Relaxed structures: P63/mmc PtSb(10-10) on Fm-3m Li2Se(111)

4 cells of PtSb(10-10) on 6 of Li2Se(111), with [1-210] along [10-1]; the film is strained by +1.2% and −0.9% in the plane and −0.1% along its normal. The learned potential PET-MAD placed the film on the substrate, for up to three pairs of terminations. DFT then relaxed up to 6 Å on each side of the interface, with the rest of the substrate held and the rest of the film rigid, and the same atoms of each slab alone.

The interface (72 Li, 32 Pt, 32 Sb and 36 Se atoms), relaxed in r2SCAN+rVV10:
172
Lattice="4.2101 0 0 0 21.8761 0 0 0 48" pbc="T T F"
Li 0.002 0.001 7.134
Li 2.107 3.648 7.134
Li 0.002 7.293 7.134
Li 2.107 10.94 7.134
Li 0.002 14.586 7.134
Li 2.107 18.232 7.134
Se 2.106 1.215 7.808
Se 0.001 4.861 7.808
Se 2.106 8.507 7.808
Se 0.001 12.153 7.808
Se 2.106 15.799 7.808
Se 0.001 19.445 7.808
Li 0.004 2.435 8.704
Li 2.109 6.081 8.704
Li 0.004 9.727 8.704
Li 2.109 13.373 8.704
Li 0.004 17.019 8.704
Li 2.109 20.665 8.704
Li 2.104 1.214 10.396
Li 4.209 4.86 10.396
Li 2.104 8.506 10.396
Li 4.209 12.152 10.396
Li 2.104 15.798 10.396
Li 4.209 19.444 10.396
Se 4.207 2.43 11.268
Se 2.102 6.076 11.268
Se 4.207 9.722 11.268
Se 2.102 13.368 11.268
Se 4.207 17.014 11.268
Se 2.102 20.66 11.268
Li 0 0 12.109
Li 2.105 3.646 12.109
Li 0 7.292 12.109
Li 2.105 10.938 12.109
Li 0 14.584 12.109
Li 2.105 18.23 12.109
Li 0 2.431 13.828
Li 2.105 6.077 13.828
Li 0 9.723 13.828
Li 2.105 13.369 13.828
Li 0 17.015 13.828
Li 2.105 20.661 13.828
Se 0 0 14.687
Se 2.105 3.646 14.687
Se 0 7.292 14.687
Se 2.105 10.938 14.687
Se 0 14.584 14.687
Se 2.105 18.23 14.687
Li 2.105 1.215 15.547
Li 0 4.861 15.547
Li 2.105 8.507 15.547
Li 0 12.153 15.547
Li 2.105 15.799 15.547
Li 0 19.445 15.547
Li 0 0 17.265
Li 2.105 3.646 17.265
Li 0 7.292 17.265
Li 2.105 10.938 17.265
Li 0 14.584 17.265
Li 2.105 18.23 17.265
Se 2.105 1.215 18.125
Se 0 4.861 18.125
Se 2.105 8.507 18.125
Se 0 12.153 18.125
Se 2.105 15.799 18.125
Se 0 19.445 18.125
Li 0 2.431 18.984
Li 2.105 6.077 18.984
Li 0 9.723 18.984
Li 2.105 13.369 18.984
Li 0 17.015 18.984
Li 2.105 20.661 18.984
Li 2.105 1.215 20.703
Li 0 4.861 20.703
Li 2.105 8.507 20.703
Li 0 12.153 20.703
Li 2.105 15.799 20.703
Li 0 19.445 20.703
Se 2.104 6.083 21.549
Se 0 9.724 21.535
Se 2.105 13.371 21.526
Se 0.001 17.028 21.547
Se 4.209 2.411 21.551
Se 2.105 20.668 21.615
Li 2.104 3.661 22.394
Li 4.209 7.313 22.425
Li 2.105 10.925 22.4
Li 0 14.588 22.366
Li 0 21.873 22.401
Li 2.106 18.224 22.453
Li 4.207 2.428 24.112
Li 2.102 6.212 24.127
Li 4.208 9.713 24.121
Li 2.105 13.345 24.073
Li 0.002 17.005 24.112
Li 2.106 20.619 24.26
Se 2.102 3.674 24.916
Se 0 14.569 24.917
Se 4.207 7.351 25.018
Se 2.104 10.938 24.955
Se 2.108 18.19 25.036
Se 4.21 0.029 25.125
Li 4.208 4.897 25.375
Li 0.001 12.185 25.664
Li 2.104 15.726 25.755
Li 2.1 8.5 26.073
Li 0.004 19.178 26.071
Li 2.097 1.493 26.17
Sb 4.189 21.579 28.024
Sb 4.189 5.173 28.115
Sb 4.189 10.584 28.062
Sb 4.189 16.088 28.073
Pt 2.084 1.052 29.131
Pt 2.083 3.783 29.234
Pt 2.086 6.524 29.225
Pt 2.086 9.248 29.186
Pt 2.084 11.992 29.235
Pt 2.085 14.733 29.205
Pt 2.08 17.461 29.24
Pt 2.08 20.187 29.212
Sb 4.188 2.406 30.236
Sb 4.191 7.901 30.235
Sb 4.189 13.361 30.218
Sb 4.185 18.813 30.264
Sb 2.083 21.565 31.536
Sb 2.083 5.143 31.569
Sb 2.083 10.622 31.558
Sb 2.083 16.095 31.569
Pt 4.189 1.058 32.707
Pt 4.188 3.781 32.69
Pt 4.189 6.525 32.695
Pt 4.188 9.248 32.704
Pt 4.189 11.989 32.689
Pt 4.188 14.712 32.696
Pt 4.188 17.461 32.709
Pt 4.188 20.195 32.693
Sb 2.083 2.417 33.873
Sb 2.083 7.887 33.873
Sb 2.083 13.356 33.873
Sb 2.083 18.825 33.873
Sb 4.189 5.152 35.096
Sb 4.189 10.621 35.096
Sb 4.189 16.09 35.096
Sb 4.189 21.559 35.096
Pt 2.085 1.046 36.27
Pt 2.081 3.789 36.265
Pt 2.085 6.515 36.27
Pt 2.081 9.258 36.265
Pt 2.085 11.984 36.27
Pt 2.081 14.727 36.265
Pt 2.085 17.453 36.27
Pt 2.081 20.196 36.265
Sb 4.189 2.416 37.421
Sb 4.189 7.885 37.421
Sb 4.189 13.354 37.421
Sb 4.189 18.823 37.421
Sb 2.083 5.148 38.722
Sb 2.083 10.617 38.722
Sb 2.083 16.087 38.722
Sb 2.083 21.555 38.722
Pt 4.185 1.052 39.753
Pt 4.187 3.774 39.754
Pt 4.185 6.521 39.753
Pt 4.187 9.243 39.754
Pt 4.185 11.99 39.753
Pt 4.187 14.712 39.754
Pt 4.185 17.459 39.753
Pt 4.187 20.181 39.754
Sb 2.084 2.415 40.947
Sb 2.084 7.884 40.947
Sb 2.084 13.353 40.947
Sb 2.084 18.822 40.947

The strained slab of P63/mmc PtSb(10-10) alone (32 Pt and 32 Sb atoms), relaxed in r2SCAN+rVV10:
64
Lattice="4.2101 0 0 0 21.8761 0 0 0 26.88" pbc="T T F"
Sb 4.188 5.161 7.005
Sb 4.188 10.63 7.005
Sb 4.188 16.099 7.005
Sb 4.188 21.568 7.005
Pt 2.084 1.054 8.181
Pt 2.084 3.799 8.182
Pt 2.082 6.523 8.182
Pt 2.082 9.268 8.182
Pt 2.084 11.992 8.181
Pt 2.083 14.737 8.181
Pt 2.083 17.461 8.182
Pt 2.083 20.206 8.182
Sb 4.189 2.426 9.173
Sb 4.187 7.895 9.173
Sb 4.189 13.364 9.173
Sb 4.188 18.833 9.173
Sb 2.083 5.161 10.525
Sb 2.083 10.63 10.525
Sb 2.083 16.099 10.525
Sb 2.083 21.569 10.525
Pt 4.189 1.066 11.653
Pt 4.188 3.788 11.651
Pt 4.189 6.535 11.653
Pt 4.188 9.257 11.651
Pt 4.189 12.005 11.653
Pt 4.188 14.726 11.651
Pt 4.189 17.473 11.653
Pt 4.188 20.195 11.651
Sb 2.083 2.428 12.829
Sb 2.083 7.897 12.829
Sb 2.083 13.366 12.829
Sb 2.083 18.835 12.829
Sb 4.189 5.162 14.052
Sb 4.189 10.631 14.052
Sb 4.189 16.1 14.052
Sb 4.189 21.569 14.052
Pt 2.085 1.056 15.225
Pt 2.082 3.799 15.221
Pt 2.085 6.525 15.225
Pt 2.082 9.268 15.221
Pt 2.085 11.994 15.225
Pt 2.082 14.737 15.221
Pt 2.085 17.463 15.225
Pt 2.082 20.206 15.221
Sb 4.189 2.425 16.376
Sb 4.189 7.894 16.376
Sb 4.189 13.364 16.376
Sb 4.189 18.833 16.376
Sb 2.083 5.158 17.678
Sb 2.083 10.627 17.678
Sb 2.083 16.096 17.678
Sb 2.083 21.566 17.678
Pt 4.185 1.062 18.708
Pt 4.188 3.784 18.71
Pt 4.185 6.531 18.708
Pt 4.188 9.253 18.71
Pt 4.185 12 18.708
Pt 4.188 14.722 18.71
Pt 4.185 17.469 18.708
Pt 4.188 20.191 18.71
Sb 2.084 2.425 19.903
Sb 2.084 7.894 19.903
Sb 2.084 13.363 19.903
Sb 2.084 18.832 19.903
